Relaxed surfaces of BaSiO3 (P212121)

Miller indices refer to the conventional cell with roughly a = 4.6 Å, b = 5.6 Å, c = 12.5 Å. A slab's termination, or an adsorbate's site, needn't be the most stable one. Unless it was free, the lattice is the bulk crystal's, which may come from another functional.

A (001) slab (8 Ba, 24 O and 8 Si atoms), relaxed in r2SCAN with the first 20 atoms held:
40
Lattice="4.5887 0 0 0 5.6179 0 0 0 38.6825" pbc="T T F"
O 3.412 0.641 14.138
Ba 1.051 4.569 14.443
O 3.399 3.237 15.025
Si 3.102 1.688 15.307
O 1.482 1.57 15.681
O 3.776 1.239 16.763
Si 0.807 1.121 17.138
O 1.105 5.19 17.42
Ba 3.345 3.858 18.001
O 1.118 2.168 18.307
O 3.471 4.977 20.375
Ba 1.244 1.049 20.681
O 3.484 2.381 21.263
Si 3.781 3.93 21.544
O 0.813 4.048 21.919
O 3.107 4.379 23.001
Si 1.487 4.497 23.376
O 1.19 0.428 23.657
Ba 3.538 1.76 24.239
O 1.177 3.45 24.545
O 3.472 5.069 7.979
Ba 1.251 1.005 8.293
O 3.479 2.376 8.778
Si 3.774 3.931 9.043
O 0.821 3.997 9.431
O 3.118 4.318 10.545
Si 1.497 4.475 10.873
O 1.209 0.432 11.068
Ba 3.556 1.765 11.746
O 1.155 3.478 12.078
O 3.433 0.669 26.605
Ba 1.033 4.574 26.936
O 3.379 3.241 27.615
Si 3.092 1.666 27.809
O 1.471 1.509 28.137
O 3.768 1.188 29.252
Si 0.815 1.122 29.64
O 1.11 5.185 29.905
Ba 3.338 3.814 30.39
O 1.117 2.26 30.704
